Relaxed structures from a DFT study of Ta(NH)Cl2 adsorbed on N-terminated ε-TaN(10-11)

They can include metastable forms and reference structures, such as a clean host or a free molecule. Learned potentials proposed many of the starting structures, and made any amorphous part.

A slab (Cl2HN49Ta49), relaxed in rev-vdW-DF2 with the first 56 atoms held:
101
Lattice="10.7408 0 0 0 10.4199 0 0 0 25" pbc="T T F"
N 3.712 1.023 6
N 9.083 3.628 6
N 3.712 6.233 6
N 9.083 8.838 6
Ta 5.541 0 6.553
Ta 0.17 2.605 6.553
Ta 5.541 5.21 6.553
Ta 0.17 7.815 6.553
Ta 2.224 0 6.961
N 7.594 0.559 6.961
Ta 7.594 2.605 6.961
N 2.224 3.164 6.961
Ta 2.224 5.21 6.961
N 7.594 5.769 6.961
Ta 7.594 7.815 6.961
N 2.224 8.374 6.961
Ta 9.648 0 7.369
Ta 4.277 2.605 7.369
Ta 9.648 5.21 7.369
Ta 4.277 7.815 7.369
N 0.735 1.023 7.922
N 6.106 3.628 7.922
N 0.735 6.233 7.922
N 6.106 8.838 7.922
N 5.292 1.023 8.447
N 10.662 3.628 8.447
N 5.292 6.233 8.447
N 10.662 8.838 8.447
Ta 7.12 0 9
Ta 1.75 2.605 9
Ta 7.12 5.21 9
Ta 1.75 7.815 9
Ta 3.803 0 9.408
N 9.174 0.559 9.408
Ta 9.174 2.605 9.408
N 3.803 3.164 9.408
Ta 3.803 5.21 9.408
N 9.174 5.769 9.408
Ta 9.174 7.815 9.408
N 3.803 8.374 9.408
Ta 0.486 0 9.816
Ta 5.857 2.605 9.816
Ta 0.486 5.21 9.816
Ta 5.857 7.815 9.816
N 2.315 1.023 10.369
N 7.685 3.628 10.369
N 2.315 6.233 10.369
N 7.685 8.838 10.369
N 6.872 1.023 10.894
N 1.501 3.628 10.894
N 6.872 6.233 10.894
N 1.501 8.838 10.894
Ta 8.7 0 11.447
Ta 3.33 2.605 11.447
Ta 8.7 5.21 11.447
Ta 3.33 7.815 11.447
N 5.376 3.158 11.849
Ta 5.4 10.393 11.849
N 0.017 0.556 11.852
Ta 0.026 2.595 11.86
Ta 5.377 5.201 11.859
N 0.009 5.769 11.852
Ta 0.023 7.806 11.858
N 5.39 8.353 11.862
Ta 2.081 0.003 12.26
Ta 7.426 2.598 12.261
Ta 2.061 5.202 12.288
Ta 7.451 7.823 12.273
N 3.922 1.013 12.786
N 9.257 3.614 12.785
N 3.882 6.223 12.823
N 9.279 8.836 12.804
N 8.422 1.007 13.33
N 3.061 8.825 13.317
N 3.061 3.604 13.351
N 8.39 6.209 13.362
Ta 10.351 0.02 13.926
Ta 4.976 2.597 13.926
Ta 10.258 5.193 13.884
Ta 4.996 7.802 13.936
Ta 6.841 5.168 14.248
N 1.665 0.583 14.316
Ta 1.542 2.586 14.282
N 6.994 3.149 14.336
Ta 1.526 7.864 14.261
N 7.021 8.405 14.327
Ta 6.882 10.416 14.271
N 1.56 5.827 14.363
Ta 3.737 0.028 14.597
Ta 9.075 2.615 14.588
Ta 3.674 5.182 14.714
Ta 9.1 7.856 14.652
N 5.405 6.171 15.128
N 0.052 8.846 15.125
N 5.383 0.96 15.163
N 0.012 3.568 15.296
N 10.004 6.227 15.803
Ta 0.916 5.021 16.29
H 9.266 5.885 16.444
Cl 3.164 5.553 17.154
Cl 0.189 4.528 18.456

A slab (Cl2HN49Ta49), relaxed in rev-vdW-DF2 with the first 56 atoms held:
101
Lattice="10.7408 0 0 0 10.4199 0 0 0 25" pbc="T T F"
N 3.712 1.023 6
N 9.083 3.628 6
N 3.712 6.233 6
N 9.083 8.838 6
Ta 5.541 0 6.553
Ta 0.17 2.605 6.553
Ta 5.541 5.21 6.553
Ta 0.17 7.815 6.553
Ta 2.224 0 6.961
N 7.594 0.559 6.961
Ta 7.594 2.605 6.961
N 2.224 3.164 6.961
Ta 2.224 5.21 6.961
N 7.594 5.769 6.961
Ta 7.594 7.815 6.961
N 2.224 8.374 6.961
Ta 9.648 0 7.369
Ta 4.277 2.605 7.369
Ta 9.648 5.21 7.369
Ta 4.277 7.815 7.369
N 0.735 1.023 7.922
N 6.106 3.628 7.922
N 0.735 6.233 7.922
N 6.106 8.838 7.922
N 5.292 1.023 8.447
N 10.662 3.628 8.447
N 5.292 6.233 8.447
N 10.662 8.838 8.447
Ta 7.12 0 9
Ta 1.75 2.605 9
Ta 7.12 5.21 9
Ta 1.75 7.815 9
Ta 3.803 0 9.408
N 9.174 0.559 9.408
Ta 9.174 2.605 9.408
N 3.803 3.164 9.408
Ta 3.803 5.21 9.408
N 9.174 5.769 9.408
Ta 9.174 7.815 9.408
N 3.803 8.374 9.408
Ta 0.486 0 9.816
Ta 5.857 2.605 9.816
Ta 0.486 5.21 9.816
Ta 5.857 7.815 9.816
N 2.315 1.023 10.369
N 7.685 3.628 10.369
N 2.315 6.233 10.369
N 7.685 8.838 10.369
N 6.872 1.023 10.894
N 1.501 3.628 10.894
N 6.872 6.233 10.894
N 1.501 8.838 10.894
Ta 8.7 0 11.447
Ta 3.33 2.605 11.447
Ta 8.7 5.21 11.447
Ta 3.33 7.815 11.447
N 0.021 0.574 11.809
Ta 5.387 5.203 11.849
Ta 0.012 2.605 11.861
N 5.386 3.162 11.862
N 0.011 5.76 11.868
Ta 0.023 7.801 11.864
N 5.381 8.376 11.857
Ta 5.391 10.415 11.851
Ta 7.442 2.614 12.277
Ta 2.063 5.207 12.267
Ta 7.437 7.815 12.266
Ta 2.08 10.409 12.254
N 3.915 1.024 12.796
N 9.254 3.632 12.819
N 3.897 6.231 12.789
N 9.275 8.831 12.806
N 8.434 0.988 13.318
N 3.035 3.605 13.341
N 3.03 8.797 13.349
N 8.411 6.21 13.36
Ta 10.367 10.418 13.848
Ta 10.344 5.19 13.945
Ta 4.958 7.848 13.928
Ta 4.984 2.626 13.951
N 1.648 0.575 14.284
Ta 1.49 2.588 14.27
N 6.98 3.231 14.295
Ta 6.843 5.227 14.264
N 1.619 5.808 14.319
Ta 1.466 7.822 14.299
N 6.967 8.42 14.274
Ta 6.932 0.011 14.384
Ta 3.742 0.037 14.601
Ta 3.713 5.257 14.596
Ta 9.063 2.495 14.671
Ta 9.021 7.838 14.651
N 5.348 0.999 15.187
N 10.723 3.535 15.158
N 5.352 6.208 15.16
N 0.005 8.875 15.293
N 8.141 1.116 16.078
Ta 9.605 10.192 16.475
H 7.491 1.448 16.809
Cl 8.38 8.182 17.102
Cl 0.552 0.79 17.676

A slab (Cl2HN49Ta49), relaxed in rev-vdW-DF2 with the first 56 atoms held:
101
Lattice="10.7408 0 0 0 10.4199 0 0 0 25" pbc="T T F"
N 3.712 1.023 6
N 9.083 3.628 6
N 3.712 6.233 6
N 9.083 8.838 6
Ta 5.541 0 6.553
Ta 0.17 2.605 6.553
Ta 5.541 5.21 6.553
Ta 0.17 7.815 6.553
Ta 2.224 0 6.961
N 7.594 0.559 6.961
Ta 7.594 2.605 6.961
N 2.224 3.164 6.961
Ta 2.224 5.21 6.961
N 7.594 5.769 6.961
Ta 7.594 7.815 6.961
N 2.224 8.374 6.961
Ta 9.648 0 7.369
Ta 4.277 2.605 7.369
Ta 9.648 5.21 7.369
Ta 4.277 7.815 7.369
N 0.735 1.023 7.922
N 6.106 3.628 7.922
N 0.735 6.233 7.922
N 6.106 8.838 7.922
N 5.292 1.023 8.447
N 10.662 3.628 8.447
N 5.292 6.233 8.447
N 10.662 8.838 8.447
Ta 7.12 0 9
Ta 1.75 2.605 9
Ta 7.12 5.21 9
Ta 1.75 7.815 9
Ta 3.803 0 9.408
N 9.174 0.559 9.408
Ta 9.174 2.605 9.408
N 3.803 3.164 9.408
Ta 3.803 5.21 9.408
N 9.174 5.769 9.408
Ta 9.174 7.815 9.408
N 3.803 8.374 9.408
Ta 0.486 0 9.816
Ta 5.857 2.605 9.816
Ta 0.486 5.21 9.816
Ta 5.857 7.815 9.816
N 2.315 1.023 10.369
N 7.685 3.628 10.369
N 2.315 6.233 10.369
N 7.685 8.838 10.369
N 6.872 1.023 10.894
N 1.501 3.628 10.894
N 6.872 6.233 10.894
N 1.501 8.838 10.894
Ta 8.7 0 11.447
Ta 3.33 2.605 11.447
Ta 8.7 5.21 11.447
Ta 3.33 7.815 11.447
N 0.01 0.55 11.848
Ta 0.029 7.792 11.849
Ta 0.012 2.597 11.861
N 5.378 3.159 11.855
Ta 5.391 5.202 11.858
N 0.02 5.753 11.864
N 5.382 8.37 11.853
Ta 5.399 10.406 11.857
Ta 7.427 2.606 12.283
Ta 2.07 5.212 12.267
Ta 7.441 7.813 12.262
Ta 2.063 10.417 12.266
N 3.909 1.021 12.793
N 9.26 3.632 12.801
N 3.9 6.242 12.784
N 9.284 8.821 12.78
N 8.434 0.981 13.329
N 8.421 6.215 13.314
N 3.046 8.827 13.332
N 3.034 3.603 13.394
Ta 4.921 2.607 13.888
Ta 10.343 5.192 13.932
Ta 4.958 7.835 13.931
Ta 10.353 10.395 13.91
N 1.636 0.554 14.33
Ta 1.469 2.561 14.26
Ta 6.883 5.274 14.284
N 1.61 5.8 14.315
Ta 1.517 7.815 14.276
N 7.024 8.348 14.335
N 6.947 3.224 14.38
Ta 6.977 10.345 14.357
Ta 3.746 0.021 14.585
Ta 3.674 5.321 14.634
Ta 9.102 7.831 14.588
Ta 9.066 2.557 14.675
N 10.733 3.539 15.155
N 5.392 6.221 15.156
N 0.003 8.793 15.164
N 5.388 1.014 15.317
N 8.141 1 16.03
Ta 6.639 2.276 16.25
Cl 4.101 3.579 16.405
H 8.637 0.43 16.717
Cl 6.763 2.822 18.5

A slab (Cl2HN49Ta49), relaxed in rev-vdW-DF2 with the first 56 atoms held:
101
Lattice="10.7408 0 0 0 10.4199 0 0 0 25" pbc="T T F"
N 3.712 1.023 6
N 9.083 3.628 6
N 3.712 6.233 6
N 9.083 8.838 6
Ta 5.541 0 6.553
Ta 0.17 2.605 6.553
Ta 5.541 5.21 6.553
Ta 0.17 7.815 6.553
Ta 2.224 0 6.961
N 7.594 0.559 6.961
Ta 7.594 2.605 6.961
N 2.224 3.164 6.961
Ta 2.224 5.21 6.961
N 7.594 5.769 6.961
Ta 7.594 7.815 6.961
N 2.224 8.374 6.961
Ta 9.648 0 7.369
Ta 4.277 2.605 7.369
Ta 9.648 5.21 7.369
Ta 4.277 7.815 7.369
N 0.735 1.023 7.922
N 6.106 3.628 7.922
N 0.735 6.233 7.922
N 6.106 8.838 7.922
N 5.292 1.023 8.447
N 10.662 3.628 8.447
N 5.292 6.233 8.447
N 10.662 8.838 8.447
Ta 7.12 0 9
Ta 1.75 2.605 9
Ta 7.12 5.21 9
Ta 1.75 7.815 9
Ta 3.803 0 9.408
N 9.174 0.559 9.408
Ta 9.174 2.605 9.408
N 3.803 3.164 9.408
Ta 3.803 5.21 9.408
N 9.174 5.769 9.408
Ta 9.174 7.815 9.408
N 3.803 8.374 9.408
Ta 0.486 0 9.816
Ta 5.857 2.605 9.816
Ta 0.486 5.21 9.816
Ta 5.857 7.815 9.816
N 2.315 1.023 10.369
N 7.685 3.628 10.369
N 2.315 6.233 10.369
N 7.685 8.838 10.369
N 6.872 1.023 10.894
N 1.501 3.628 10.894
N 6.872 6.233 10.894
N 1.501 8.838 10.894
Ta 8.7 0 11.447
Ta 3.33 2.605 11.447
Ta 8.7 5.21 11.447
Ta 3.33 7.815 11.447
N 5.381 3.158 11.844
N 0.022 5.774 11.818
Ta 5.392 10.402 11.843
N 0.016 0.559 11.862
Ta 0.03 2.595 11.87
Ta 5.391 5.204 11.861
Ta 0.01 7.816 11.863
N 5.39 8.366 11.864
Ta 7.433 2.602 12.266
Ta 2.075 5.194 12.259
Ta 7.445 7.823 12.275
Ta 2.065 10.417 12.272
N 3.904 1.009 12.783
N 9.257 3.621 12.78
N 3.9 6.241 12.786
N 9.26 8.852 12.812
N 8.419 1.013 13.344
N 3.062 3.573 13.333
N 3.031 8.807 13.348
N 8.425 6.203 13.352
Ta 10.311 5.234 13.829
Ta 10.341 0.022 13.938
Ta 4.986 2.595 13.908
Ta 4.978 7.811 13.946
Ta 6.865 0.005 14.262
N 1.637 0.596 14.334
N 7.005 3.172 14.342
Ta 6.865 5.188 14.318
N 1.62 5.764 14.284
Ta 1.478 7.812 14.307
N 6.97 8.431 14.273
Ta 1.56 2.589 14.384
Ta 3.724 0.03 14.591
Ta 9.088 2.663 14.588
Ta 3.742 5.161 14.653
Ta 9.096 7.787 14.678
N 5.37 0.984 15.158
N 5.334 6.177 15.166
N 10.735 8.82 15.152
N 10.67 3.712 15.353
N 2.663 3.97 16.07
Ta 1.024 5.121 16.212
Cl 8.078 6.522 16.511
H 3.071 3.463 16.861
Cl 0.53 5.818 18.35

A slab (Cl2HN49Ta49), relaxed in rev-vdW-DF2 with the first 56 atoms held:
101
Lattice="10.7408 0 0 0 10.4199 0 0 0 25" pbc="T T F"
N 3.712 1.023 6
N 9.083 3.628 6
N 3.712 6.233 6
N 9.083 8.838 6
Ta 5.541 0 6.553
Ta 0.17 2.605 6.553
Ta 5.541 5.21 6.553
Ta 0.17 7.815 6.553
Ta 2.224 0 6.961
N 7.594 0.559 6.961
Ta 7.594 2.605 6.961
N 2.224 3.164 6.961
Ta 2.224 5.21 6.961
N 7.594 5.769 6.961
Ta 7.594 7.815 6.961
N 2.224 8.374 6.961
Ta 9.648 0 7.369
Ta 4.277 2.605 7.369
Ta 9.648 5.21 7.369
Ta 4.277 7.815 7.369
N 0.735 1.023 7.922
N 6.106 3.628 7.922
N 0.735 6.233 7.922
N 6.106 8.838 7.922
N 5.292 1.023 8.447
N 10.662 3.628 8.447
N 5.292 6.233 8.447
N 10.662 8.838 8.447
Ta 7.12 0 9
Ta 1.75 2.605 9
Ta 7.12 5.21 9
Ta 1.75 7.815 9
Ta 3.803 0 9.408
N 9.174 0.559 9.408
Ta 9.174 2.605 9.408
N 3.803 3.164 9.408
Ta 3.803 5.21 9.408
N 9.174 5.769 9.408
Ta 9.174 7.815 9.408
N 3.803 8.374 9.408
Ta 0.486 0 9.816
Ta 5.857 2.605 9.816
Ta 0.486 5.21 9.816
Ta 5.857 7.815 9.816
N 2.315 1.023 10.369
N 7.685 3.628 10.369
N 2.315 6.233 10.369
N 7.685 8.838 10.369
N 6.872 1.023 10.894
N 1.501 3.628 10.894
N 6.872 6.233 10.894
N 1.501 8.838 10.894
Ta 8.7 0 11.447
Ta 3.33 2.605 11.447
Ta 8.7 5.21 11.447
Ta 3.33 7.815 11.447
Ta 0.021 2.592 11.848
N 5.385 8.387 11.818
N 0.019 0.55 11.864
N 5.38 3.163 11.863
Ta 5.388 5.206 11.863
N 0.01 5.76 11.852
Ta 0.023 7.8 11.85
Ta 5.386 10.418 11.859
Ta 2.078 0.007 12.275
Ta 7.439 2.602 12.262
Ta 2.074 5.205 12.264
Ta 7.44 7.81 12.257
N 3.897 1.029 12.82
N 9.271 3.62 12.788
N 3.899 6.231 12.815
N 9.28 8.834 12.793
N 8.419 1.002 13.332
N 8.405 6.197 13.34
N 3.051 3.612 13.387
N 3.036 8.812 13.358
Ta 10.357 0.015 13.941
Ta 4.985 2.602 13.939
Ta 10.321 5.222 13.921
Ta 4.967 7.85 13.868
N 1.625 0.609 14.299
Ta 1.474 2.606 14.265
N 6.997 3.198 14.314
Ta 6.856 5.203 14.272
N 1.584 5.788 14.264
Ta 1.486 7.79 14.268
N 7.009 8.4 14.288
Ta 6.89 10.405 14.268
Ta 9.087 2.639 14.597
Ta 9.091 7.845 14.597
Ta 3.631 5.252 14.698
Ta 3.736 10.401 14.668
N 5.396 0.961 15.152
N 10.73 3.59 15.16
N 10.735 8.78 15.152
N 5.436 6.297 15.268
Ta 4.412 7.367 16.608
N 3.238 5.852 16.686
Cl 3.01 9.412 16.915
H 2.469 5.525 17.276
Cl 6.078 7.898 18.139
